Relaxed crystal structures

Fe2AlO6 (P321), relaxed in r2SCAN:
{"group": "P321", "cell": {"a": 8.119, "c": 4.198}, "sites": [["Al", "1a", 0, 0, 0], ["Al", "2d", "1/3", "2/3", 0.4907], ["Fe", "3e", 0.3508, 0, 0], ["Fe", "3f", 0.6825, 0, 0.5], ["O", "6g", 0.108, 0.2238, 0.2379], ["O", "6g", 0.1099, 0.5629, 0.2534], ["O", "6g", 0.2289, 0.4443, 0.725]]}

GaRu2O6 (P321), relaxed in r2SCAN:
{"group": "P321", "cell": {"a": 8.554, "c": 4.32}, "sites": [["Ga", "1a", 0, 0, 0], ["Ga", "2d", "1/3", "2/3", 0.4938], ["Ru", "3e", 0.3469, 0, 0], ["Ru", "3f", 0.6808, 0, 0.5], ["O", "6g", 0.105, 0.2235, 0.2358], ["O", "6g", 0.1106, 0.5675, 0.2529], ["O", "6g", 0.2163, 0.443, 0.7347]]}

Fe2GaO6 (P321), relaxed in r2SCAN:
{"group": "P321", "cell": {"a": 8.256, "c": 4.234}, "sites": [["Ga", "1a", 0, 0, 0], ["Ga", "2d", "1/3", "2/3", 0.4951], ["Fe", "3e", 0.3548, 0, 0], ["Fe", "3f", 0.6869, 0, 0.5], ["O", "6g", 0.1101, 0.2304, 0.2417], ["O", "6g", 0.1037, 0.5597, 0.2503], ["O", "6g", 0.2265, 0.4367, 0.7318]]}

InRu2O6 (P321), relaxed in r2SCAN:
{"group": "P321", "cell": {"a": 8.86, "c": 4.352}, "sites": [["In", "1a", 0, 0, 0], ["In", "2d", "1/3", "2/3", 0.5], ["Ru", "3e", 0.3464, 0, 0], ["Ru", "3f", 0.6803, 0, 0.5], ["O", "6g", 0.1104, 0.2359, 0.2486], ["O", "6g", 0.0977, 0.5594, 0.2479], ["O", "6g", 0.2131, 0.4304, 0.7505]]}

AlCr2O6 (P321), relaxed in r2SCAN:
{"group": "P321", "cell": {"a": 8.172, "c": 4.205}, "sites": [["Al", "1a", 0, 0, 0], ["Al", "2d", "1/3", "2/3", 0.4989], ["Cr", "3e", 0.3503, 0, 0], ["Cr", "3f", 0.685, 0, 0.5], ["O", "6g", 0.1096, 0.2227, 0.2345], ["O", "6g", 0.1109, 0.5628, 0.2592], ["O", "6g", 0.2163, 0.4428, 0.7353]]}
